Relaxed structures from a DFT study of a neutral Sb atom on Si's site in clean Si(001)-2×1, with its top two layers of Ge

They can include metastable forms and reference structures, such as a clean host or a free molecule. Learned potentials proposed many of the starting structures, and made any amorphous part.

A slab (Ge32H32SbSi191, net moment 1 μB), relaxed in r2SCAN+rVV10 with the first 64 atoms held:
256
Lattice="15.3748 0 0 0 15.3748 0 0 0 32.5" pbc="T T F"
H 1.133 1.922 6
H 2.711 1.922 6
H 4.977 1.922 6
H 6.554 1.922 6
H 8.82 1.922 6
H 10.398 1.922 6
H 12.664 1.922 6
H 14.242 1.922 6
H 1.133 5.766 6
H 2.711 5.766 6
H 4.977 5.766 6
H 6.554 5.766 6
H 8.82 5.766 6
H 10.398 5.766 6
H 12.664 5.766 6
H 14.242 5.766 6
H 1.133 9.609 6
H 2.711 9.609 6
H 4.977 9.609 6
H 6.554 9.609 6
H 8.82 9.609 6
H 10.398 9.609 6
H 12.664 9.609 6
H 14.242 9.609 6
H 1.133 13.453 6
H 2.711 13.453 6
H 4.977 13.453 6
H 6.554 13.453 6
H 8.82 13.453 6
H 10.398 13.453 6
H 12.664 13.453 6
H 14.242 13.453 6
Si 0 1.922 6.968
Si 3.844 1.922 6.968
Si 7.687 1.922 6.968
Si 11.531 1.922 6.968
Si 0 5.766 6.968
Si 3.844 5.766 6.968
Si 7.687 5.766 6.968
Si 11.531 5.766 6.968
Si 0 9.609 6.968
Si 3.844 9.609 6.968
Si 7.687 9.609 6.968
Si 11.531 9.609 6.968
Si 0 13.453 6.968
Si 3.844 13.453 6.968
Si 7.687 13.453 6.968
Si 11.531 13.453 6.968
Si 0 0 8.327
Si 3.844 0 8.327
Si 7.687 0 8.327
Si 11.531 0 8.327
Si 0 3.844 8.327
Si 3.844 3.844 8.327
Si 7.687 3.844 8.327
Si 11.531 3.844 8.327
Si 0 7.687 8.327
Si 3.844 7.687 8.327
Si 7.687 7.687 8.327
Si 11.531 7.687 8.327
Si 0 11.531 8.327
Si 3.844 11.531 8.327
Si 7.687 11.531 8.327
Si 11.531 11.531 8.327
Si 5.766 -0.001 9.687
Si 1.922 3.843 9.682
Si 5.766 3.842 9.687
Si 9.609 3.842 9.682
Si 13.454 3.843 9.687
Si 1.921 7.688 9.682
Si 5.765 7.689 9.687
Si 9.609 7.689 9.682
Si 13.453 7.688 9.687
Si 1.921 11.534 9.681
Si 5.766 11.533 9.687
Si 9.609 11.533 9.682
Si 13.454 11.534 9.685
Si 1.921 15.372 9.681
Si 9.609 15.373 9.682
Si 13.454 15.372 9.685
Si 1.917 1.918 11.035
Si 5.764 1.921 11.048
Si 9.61 1.92 11.039
Si 13.458 1.918 11.044
Si 1.919 5.766 11.038
Si 5.763 5.766 11.046
Si 9.612 5.766 11.037
Si 13.456 5.766 11.047
Si 1.917 9.613 11.035
Si 5.764 9.611 11.048
Si 9.61 9.611 11.039
Si 13.458 9.613 11.044
Si 1.921 13.453 11.042
Si 9.609 13.453 11.042
Si 5.765 13.453 11.05
Si 13.453 13.453 11.05
Si 0.005 1.918 12.405
Si 3.832 1.912 12.395
Si 7.692 1.916 12.403
Si 11.532 1.912 12.395
Si 0.005 5.766 12.406
Si 3.836 5.765 12.401
Si 7.692 5.766 12.396
Si 11.528 5.766 12.401
Si 0.005 9.612 12.405
Si 3.832 9.62 12.395
Si 7.692 9.614 12.403
Si 11.532 9.62 12.395
Si 0.005 13.453 12.406
Si 3.838 13.453 12.406
Si 7.692 13.453 12.406
Si 11.526 13.453 12.406
Si 3.816 3.833 13.748
Si 11.539 3.833 13.747
Si 3.82 7.698 13.746
Si 11.543 7.698 13.746
Si 0.01 -0.001 13.767
Si 3.835 -0.001 13.766
Si 7.697 -0.001 13.769
Si 11.528 -0.001 13.766
Si 0.007 3.841 13.763
Si 7.694 3.845 13.755
Si 0.01 7.689 13.764
Si 7.697 7.685 13.756
Si 0.006 11.532 13.766
Si 3.831 11.533 13.768
Si 7.693 11.532 13.767
Si 11.524 11.533 13.767
Si 1.916 3.84 15.145
Si 5.75 3.809 15.079
Si 9.621 3.809 15.112
Si 13.455 3.839 15.111
Si 1.922 7.692 15.145
Si 5.753 7.721 15.079
Si 9.627 7.721 15.113
Si 13.458 7.692 15.111
Si 1.918 11.534 15.145
Si 5.763 11.535 15.11
Si 9.607 11.535 15.143
Si 13.453 11.534 15.111
Si 1.924 15.373 15.146
Si 5.766 15.371 15.11
Si 9.613 15.37 15.143
Si 13.456 15.373 15.112
Si 5.606 5.765 16.355
Si 9.767 5.764 16.403
Si 1.918 1.919 16.514
Si 5.755 1.914 16.471
Si 9.618 1.914 16.518
Si 13.456 1.919 16.465
Si 1.903 5.766 16.508
Si 13.472 5.765 16.459
Si 1.918 9.613 16.513
Si 5.755 9.617 16.47
Si 9.618 9.617 16.518
Si 13.457 9.613 16.465
Si 1.92 13.453 16.516
Si 5.763 13.453 16.47
Si 9.611 13.453 16.517
Si 13.454 13.453 16.468
Si 7.662 1.873 17.842
Si 7.662 9.65 17.842
Si 3.861 1.917 17.855
Si 11.563 1.917 17.853
Si 15.349 1.917 17.854
Si 3.825 5.763 17.869
Sb 7.661 5.767 17.865
Si 11.601 5.762 17.868
Si 15.35 5.769 17.858
Si 3.861 9.62 17.854
Si 11.563 9.621 17.852
Si 15.35 9.609 17.854
Si 3.866 13.451 17.853
Si 7.662 13.455 17.851
Si 11.557 13.45 17.851
Si 15.35 13.456 17.853
Si 15.326 -0.001 19.221
Si 3.886 3.833 19.222
Si 11.585 3.832 19.221
Si 15.348 3.841 19.207
Si 3.865 7.699 19.209
Si 11.564 7.699 19.204
Si 15.328 7.692 19.221
Si 3.889 11.536 19.225
Si 11.579 11.535 19.223
Si 15.348 11.533 19.208
Si 7.661 11.55 19.219
Si 3.866 15.371 19.212
Si 7.639 15.355 19.234
Si 11.557 15.371 19.209
Si 7.666 3.675 19.337
Si 7.643 7.854 19.349
Si 1.912 0 20.503
Si 1.924 3.843 20.504
Si 9.652 3.827 20.547
Si 1.914 7.69 20.506
Si 9.642 7.702 20.542
Si 1.926 11.533 20.502
Si 9.618 11.532 20.505
Si 9.608 15.371 20.507
Si 13.43 0 20.65
Si 5.751 3.827 20.696
Si 13.478 3.843 20.655
Si 5.707 7.705 20.697
Si 13.434 7.691 20.654
Si 5.781 11.534 20.658
Si 13.475 11.532 20.651
Si 5.737 15.371 20.658
Si 1.921 1.921 21.836
Si 1.921 5.766 21.831
Si 9.601 5.766 21.849
Si 1.924 9.614 21.837
Si 1.918 13.453 21.834
Si 9.607 13.451 21.837
Si 9.619 1.899 21.867
Si 9.624 9.628 21.862
Si 13.451 1.919 22.034
Si 13.45 5.767 22.03
Si 13.451 9.613 22.034
Si 5.76 13.452 22.042
Si 13.448 13.454 22.029
Si 5.75 1.901 22.064
Si 5.767 5.766 22.054
Si 5.754 9.631 22.064
Ge 0.055 1.783 23.367
Ge 7.743 1.78 23.384
Ge 3.769 2.051 23.39
Ge 11.488 2.055 23.394
Ge 3.777 5.63 23.375
Ge 11.474 5.638 23.371
Ge 0.056 5.9 23.363
Ge 7.747 5.9 23.385
Ge 0.057 9.471 23.365
Ge 7.749 9.477 23.379
Ge 3.773 9.758 23.391
Ge 11.487 9.759 23.392
Ge 3.778 13.316 23.377
Ge 11.472 13.319 23.367
Ge 0.05 13.587 23.365
Ge 7.744 13.587 23.371
Ge 10.564 0 24.217
Ge 0.959 3.841 24.211
Ge 8.653 3.837 24.222
Ge 2.869 7.691 24.214
Ge 10.567 7.698 24.214
Ge 0.957 11.531 24.212
Ge 8.658 11.535 24.222
Ge 2.855 15.368 24.219
Ge 3.318 3.847 25.066
Ge 11.013 3.855 25.06
Ge 0.508 7.684 25.052
Ge 8.21 7.691 25.064
Ge 3.312 11.542 25.074
Ge 11.019 11.549 25.071
Ge 0.494 15.37 25.055
Ge 8.204 15.366 25.065

A slab (Ge32H32SbSi191, net moment 1 μB), relaxed in r2SCAN+rVV10 with the first 64 atoms held:
256
Lattice="15.3748 0 0 0 15.3748 0 0 0 32.5" pbc="T T F"
H 1.133 1.922 6
H 2.711 1.922 6
H 4.977 1.922 6
H 6.554 1.922 6
H 8.82 1.922 6
H 10.398 1.922 6
H 12.664 1.922 6
H 14.242 1.922 6
H 1.133 5.766 6
H 2.711 5.766 6
H 4.977 5.766 6
H 6.554 5.766 6
H 8.82 5.766 6
H 10.398 5.766 6
H 12.664 5.766 6
H 14.242 5.766 6
H 1.133 9.609 6
H 2.711 9.609 6
H 4.977 9.609 6
H 6.554 9.609 6
H 8.82 9.609 6
H 10.398 9.609 6
H 12.664 9.609 6
H 14.242 9.609 6
H 1.133 13.453 6
H 2.711 13.453 6
H 4.977 13.453 6
H 6.554 13.453 6
H 8.82 13.453 6
H 10.398 13.453 6
H 12.664 13.453 6
H 14.242 13.453 6
Si 0 1.922 6.968
Si 3.844 1.922 6.968
Si 7.687 1.922 6.968
Si 11.531 1.922 6.968
Si 0 5.766 6.968
Si 3.844 5.766 6.968
Si 7.687 5.766 6.968
Si 11.531 5.766 6.968
Si 0 9.609 6.968
Si 3.844 9.609 6.968
Si 7.687 9.609 6.968
Si 11.531 9.609 6.968
Si 0 13.453 6.968
Si 3.844 13.453 6.968
Si 7.687 13.453 6.968
Si 11.531 13.453 6.968
Si 0 0 8.327
Si 3.844 0 8.327
Si 7.687 0 8.327
Si 11.531 0 8.327
Si 0 3.844 8.327
Si 3.844 3.844 8.327
Si 7.687 3.844 8.327
Si 11.531 3.844 8.327
Si 0 7.687 8.327
Si 3.844 7.687 8.327
Si 7.687 7.687 8.327
Si 11.531 7.687 8.327
Si 0 11.531 8.327
Si 3.844 11.531 8.327
Si 7.687 11.531 8.327
Si 11.531 11.531 8.327
Si 1.922 0 9.684
Si 5.765 0 9.688
Si 9.61 0 9.683
Si 13.453 0 9.689
Si 1.922 3.842 9.685
Si 5.76 3.827 9.679
Si 9.614 3.827 9.675
Si 13.453 3.842 9.69
Si 1.922 7.688 9.686
Si 5.768 7.687 9.685
Si 9.607 7.687 9.68
Si 13.453 7.687 9.691
Si 1.922 11.533 9.685
Si 5.76 11.548 9.679
Si 9.614 11.548 9.675
Si 13.453 11.533 9.69
Si 1.92 1.92 11.044
Si 9.613 1.916 11.049
Si 1.917 5.764 11.043
Si 5.732 5.752 11.028
Si 9.643 5.752 11.019
Si 1.917 9.611 11.043
Si 5.732 9.623 11.027
Si 9.642 9.623 11.019
Si 1.92 13.455 11.044
Si 9.613 13.458 11.048
Si 5.762 1.916 11.057
Si 13.455 1.92 11.053
Si 13.457 5.764 11.052
Si 13.457 9.61 11.052
Si 5.762 13.459 11.057
Si 13.455 13.454 11.053
Si 7.692 5.606 12.305
Si 7.692 9.768 12.306
Si 0.005 1.92 12.412
Si 3.834 1.917 12.411
Si 7.693 1.901 12.409
Si 11.53 1.917 12.412
Si 0.005 5.763 12.415
Si 3.829 5.756 12.417
Si 11.535 5.756 12.418
Si 0.005 9.612 12.415
Si 3.829 9.62 12.417
Si 11.535 9.619 12.418
Si 0.005 13.454 12.412
Si 3.834 13.458 12.411
Si 7.692 13.473 12.409
Si 11.53 13.458 12.411
Si 0.006 0 13.774
Si 3.831 0 13.778
Si 7.694 0 13.784
Si 11.524 0 13.778
Si 0.01 3.841 13.775
Si 3.829 3.836 13.776
Si 7.698 3.798 13.794
Si 11.534 3.835 13.776
Si 0.007 7.687 13.771
Si 3.787 7.688 13.764
Sb 7.694 7.687 13.787
Si 11.567 7.687 13.765
Si 0.01 11.534 13.775
Si 3.829 11.54 13.776
Si 11.533 11.54 13.776
Si 7.697 11.576 13.794
Si 5.76 0 15.122
Si 13.454 0 15.121
Si 5.755 3.836 15.121
Si 13.46 3.84 15.124
Si 13.473 7.687 15.132
Si 5.755 11.539 15.121
Si 13.46 11.535 15.124
Si 1.916 0 15.155
Si 9.611 0 15.156
Si 1.92 3.84 15.158
Si 9.625 3.836 15.156
Si 1.898 7.687 15.166
Si 5.598 7.688 15.245
Si 1.92 11.535 15.158
Si 9.624 11.539 15.156
Si 9.773 7.687 15.279
Si 1.92 1.919 16.526
Si 5.763 1.918 16.482
Si 9.612 1.917 16.53
Si 13.455 1.919 16.478
Si 5.75 5.729 16.515
Si 1.918 5.76 16.528
Si 13.458 5.76 16.48
Si 1.918 9.615 16.527
Si 5.75 9.646 16.515
Si 13.457 9.615 16.479
Si 1.92 13.455 16.526
Si 5.763 13.457 16.482
Si 9.612 13.457 16.531
Si 13.455 13.455 16.478
Si 9.627 5.729 16.565
Si 9.627 9.646 16.564
Si 3.864 1.918 17.864
Si 7.663 1.924 17.862
Si 11.561 1.917 17.865
Si 15.35 1.923 17.864
Si 3.849 5.757 17.887
Si 7.663 5.764 17.877
Si 11.578 5.756 17.887
Si 15.35 5.759 17.869
Si 3.849 9.619 17.886
Si 7.663 9.61 17.876
Si 11.577 9.618 17.887
Si 15.35 9.615 17.868
Si 3.865 13.457 17.865
Si 7.662 13.451 17.863
Si 11.561 13.457 17.865
Si 15.35 13.451 17.864
Si 3.89 0 19.232
Si 7.662 0 19.217
Si 11.581 0 19.233
Si 15.349 0 19.218
Si 3.862 3.832 19.232
Si 7.64 3.838 19.235
Si 11.566 3.831 19.233
Si 15.327 3.84 19.234
Si 3.889 7.688 19.238
Si 7.662 7.687 19.229
Si 11.583 7.687 19.239
Si 15.349 7.687 19.218
Si 3.861 11.543 19.232
Si 7.64 11.536 19.236
Si 11.566 11.543 19.232
Si 15.327 11.535 19.234
Si 1.927 0.001 20.512
Si 9.616 0 20.509
Si 1.909 3.839 20.52
Si 9.605 3.841 20.514
Si 1.925 7.688 20.514
Si 9.619 7.687 20.515
Si 1.909 11.537 20.521
Si 9.605 11.532 20.513
Si 5.788 0 20.659
Si 13.477 0 20.663
Si 5.743 3.842 20.664
Si 13.438 3.838 20.672
Si 5.785 7.688 20.666
Si 13.48 7.687 20.666
Si 5.743 11.533 20.664
Si 13.438 11.536 20.671
Si 1.919 1.918 21.847
Si 9.609 1.919 21.843
Si 1.921 5.766 21.845
Si 9.61 5.764 21.844
Si 1.921 9.61 21.843
Si 9.611 9.61 21.842
Si 1.919 13.458 21.85
Si 9.609 13.455 21.842
Si 5.767 1.92 22.042
Si 13.457 1.917 22.049
Si 5.765 5.764 22.042
Si 13.455 5.765 22.045
Si 5.766 9.611 22.043
Si 13.455 9.61 22.045
Si 5.767 13.455 22.042
Si 13.457 13.457 22.048
Ge 3.787 1.785 23.377
Ge 11.474 1.785 23.377
Ge 0.06 2.051 23.386
Ge 7.745 2.057 23.377
Ge 0.059 5.627 23.38
Ge 7.746 5.628 23.376
Ge 3.785 5.902 23.377
Ge 11.474 5.903 23.377
Ge 3.786 9.474 23.377
Ge 11.474 9.474 23.377
Ge 0.06 9.743 23.381
Ge 7.746 9.745 23.376
Ge 0.059 13.318 23.387
Ge 7.746 13.317 23.375
Ge 3.787 13.592 23.377
Ge 11.473 13.591 23.376
Ge 8.656 -0.001 24.217
Ge 2.878 3.844 24.218
Ge 10.563 3.844 24.214
Ge 0.971 7.684 24.22
Ge 8.655 7.686 24.216
Ge 2.877 11.533 24.216
Ge 10.563 11.533 24.215
Ge 0.974 15.372 24.229
Ge 3.338 0.002 25.068
Ge 11.015 0.001 25.064
Ge 0.518 3.841 25.066
Ge 8.203 3.843 25.063
Ge 3.332 7.688 25.064
Ge 11.014 7.689 25.063
Ge 0.519 11.528 25.067
Ge 8.203 11.531 25.061

A slab (Ge32H32SbSi191, net moment 1 μB), relaxed in r2SCAN+rVV10 with the first 64 atoms held:
256
Lattice="15.3748 0 0 0 15.3748 0 0 0 32.5" pbc="T T F"
H 1.133 1.922 6
H 2.711 1.922 6
H 4.977 1.922 6
H 6.554 1.922 6
H 8.82 1.922 6
H 10.398 1.922 6
H 12.664 1.922 6
H 14.242 1.922 6
H 1.133 5.766 6
H 2.711 5.766 6
H 4.977 5.766 6
H 6.554 5.766 6
H 8.82 5.766 6
H 10.398 5.766 6
H 12.664 5.766 6
H 14.242 5.766 6
H 1.133 9.609 6
H 2.711 9.609 6
H 4.977 9.609 6
H 6.554 9.609 6
H 8.82 9.609 6
H 10.398 9.609 6
H 12.664 9.609 6
H 14.242 9.609 6
H 1.133 13.453 6
H 2.711 13.453 6
H 4.977 13.453 6
H 6.554 13.453 6
H 8.82 13.453 6
H 10.398 13.453 6
H 12.664 13.453 6
H 14.242 13.453 6
Si 0 1.922 6.968
Si 3.844 1.922 6.968
Si 7.687 1.922 6.968
Si 11.531 1.922 6.968
Si 0 5.766 6.968
Si 3.844 5.766 6.968
Si 7.687 5.766 6.968
Si 11.531 5.766 6.968
Si 0 9.609 6.968
Si 3.844 9.609 6.968
Si 7.687 9.609 6.968
Si 11.531 9.609 6.968
Si 0 13.453 6.968
Si 3.844 13.453 6.968
Si 7.687 13.453 6.968
Si 11.531 13.453 6.968
Si 0 0 8.327
Si 3.844 0 8.327
Si 7.687 0 8.327
Si 11.531 0 8.327
Si 0 3.844 8.327
Si 3.844 3.844 8.327
Si 7.687 3.844 8.327
Si 11.531 3.844 8.327
Si 0 7.687 8.327
Si 3.844 7.687 8.327
Si 7.687 7.687 8.327
Si 11.531 7.687 8.327
Si 0 11.531 8.327
Si 3.844 11.531 8.327
Si 7.687 11.531 8.327
Si 11.531 11.531 8.327
Si 1.922 0 9.684
Si 5.765 0 9.688
Si 9.61 0 9.683
Si 13.453 0 9.689
Si 1.922 3.842 9.685
Si 5.761 3.827 9.679
Si 9.614 3.827 9.675
Si 13.453 3.842 9.69
Si 1.922 7.687 9.686
Si 5.767 7.688 9.685
Si 9.607 7.687 9.68
Si 13.453 7.687 9.691
Si 1.922 11.533 9.685
Si 5.761 11.548 9.679
Si 9.614 11.548 9.675
Si 13.453 11.533 9.69
Si 1.92 1.92 11.044
Si 9.613 1.916 11.048
Si 1.917 5.764 11.043
Si 5.732 5.752 11.028
Si 9.642 5.752 11.019
Si 1.917 9.611 11.043
Si 5.732 9.623 11.027
Si 9.642 9.623 11.019
Si 1.92 13.455 11.044
Si 9.613 13.458 11.049
Si 5.762 1.916 11.057
Si 13.455 1.92 11.053
Si 13.457 5.764 11.052
Si 13.457 9.61 11.052
Si 5.762 13.459 11.057
Si 13.455 13.454 11.053
Si 7.692 5.607 12.306
Si 7.692 9.768 12.305
Si 0.005 1.92 12.412
Si 3.835 1.918 12.411
Si 7.693 1.901 12.409
Si 11.53 1.918 12.411
Si 0.005 5.763 12.415
Si 3.829 5.755 12.417
Si 11.535 5.755 12.418
Si 0.005 9.611 12.415
Si 3.829 9.62 12.417
Si 11.535 9.62 12.418
Si 0.005 13.455 12.412
Si 3.834 13.457 12.411
Si 7.693 13.474 12.409
Si 11.53 13.457 12.412
Si 0.01 0 13.775
Si 3.834 0.001 13.776
Si 7.697 0 13.785
Si 11.528 0 13.776
Si 0.006 3.84 13.773
Si 3.826 3.835 13.777
Si 7.694 3.798 13.793
Si 11.53 3.835 13.777
Si 0.01 7.687 13.772
Si 3.791 7.688 13.762
Sb 7.699 7.688 13.788
Si 11.571 7.688 13.764
Si 0.006 11.534 13.773
Si 3.825 11.54 13.777
Si 11.53 11.54 13.777
Si 7.694 11.576 13.793
Si 5.763 0.001 15.122
Si 13.457 0 15.121
Si 5.753 3.835 15.121
Si 13.457 3.84 15.124
Si 13.476 7.688 15.132
Si 5.753 11.539 15.121
Si 13.457 11.534 15.124
Si 1.923 0 15.155
Si 9.617 0 15.156
Si 1.914 3.84 15.158
Si 9.618 3.836 15.156
Si 1.904 7.687 15.166
Si 5.6 7.688 15.244
Si 1.914 11.535 15.158
Si 9.618 11.539 15.156
Si 9.781 7.687 15.281
Si 1.92 1.919 16.526
Si 5.763 1.918 16.482
Si 9.612 1.917 16.531
Si 13.455 1.919 16.478
Si 5.75 5.729 16.515
Si 1.918 5.76 16.527
Si 13.458 5.76 16.479
Si 1.918 9.615 16.528
Si 5.75 9.646 16.515
Si 13.458 9.615 16.48
Si 1.92 13.456 16.525
Si 5.763 13.457 16.482
Si 9.612 13.457 16.53
Si 13.455 13.456 16.478
Si 9.627 5.729 16.564
Si 9.627 9.645 16.565
Si 3.865 1.924 17.865
Si 7.663 1.918 17.862
Si 11.561 1.923 17.865
Si 15.35 1.917 17.865
Si 3.849 5.751 17.886
Si 7.663 5.77 17.876
Si 11.578 5.751 17.886
Si 15.35 5.765 17.868
Si 3.849 9.624 17.887
Si 7.663 9.604 17.877
Si 11.578 9.624 17.887
Si 15.35 9.609 17.869
Si 3.864 13.452 17.864
Si 7.663 13.456 17.861
Si 11.561 13.452 17.864
Si 15.35 13.457 17.864
Si 3.868 0 19.219
Si 7.64 -0.001 19.231
Si 11.559 0 19.219
Si 15.327 0 19.232
Si 3.884 3.832 19.245
Si 7.662 3.838 19.221
Si 11.588 3.832 19.246
Si 15.349 3.84 19.22
Si 3.867 7.687 19.225
Si 7.64 7.687 19.242
Si 11.561 7.687 19.225
Si 15.327 7.687 19.232
Si 3.884 11.544 19.245
Si 7.662 11.537 19.221
Si 11.588 11.544 19.246
Si 15.349 11.535 19.22
Si 1.914 0 20.512
Si 9.604 -0.001 20.509
Si 1.922 3.84 20.52
Si 9.617 3.843 20.512
Si 1.912 7.687 20.515
Si 9.607 7.687 20.515
Si 1.922 11.537 20.519
Si 9.617 11.533 20.512
Si 5.743 0 20.659
Si 13.433 0 20.663
Si 5.787 3.842 20.663
Si 13.483 3.839 20.671
Si 5.741 7.687 20.666
Si 13.435 7.687 20.666
Si 5.787 11.533 20.663
Si 13.483 11.536 20.671
Si 1.918 1.919 21.849
Si 9.608 1.92 21.842
Si 1.921 5.765 21.845
Si 9.61 5.764 21.842
Si 1.92 9.611 21.844
Si 9.61 9.611 21.843
Si 1.919 13.458 21.848
Si 9.609 13.455 21.842
Si 5.766 1.92 22.041
Si 13.457 1.917 22.048
Si 5.766 5.764 22.043
Si 13.455 5.765 22.045
Si 5.766 9.611 22.042
Si 13.455 9.61 22.044
Si 5.766 13.455 22.042
Si 13.457 13.457 22.049
Ge 0.059 1.779 23.386
Ge 7.746 1.784 23.375
Ge 3.786 2.057 23.376
Ge 11.472 2.057 23.375
Ge 3.787 5.628 23.378
Ge 11.474 5.629 23.377
Ge 0.058 5.901 23.381
Ge 7.746 5.901 23.376
Ge 0.059 9.472 23.38
Ge 7.746 9.473 23.375
Ge 3.785 9.746 23.376
Ge 11.474 9.746 23.376
Ge 3.787 13.317 23.377
Ge 11.473 13.317 23.376
Ge 0.059 13.593 23.387
Ge 7.745 13.59 23.377
Ge 2.879 0 24.221
Ge 10.56 0.001 24.215
Ge 0.968 3.84 24.219
Ge 8.656 3.842 24.216
Ge 2.877 7.687 24.216
Ge 10.562 7.688 24.215
Ge 0.969 11.53 24.219
Ge 8.656 11.531 24.215
Ge 0.522 -0.001 25.076
Ge 8.201 0 25.064
Ge 3.33 3.842 25.064
Ge 11.016 3.843 25.062
Ge 0.519 7.686 25.066
Ge 8.203 7.687 25.061
Ge 3.33 11.531 25.064
Ge 11.016 11.532 25.062
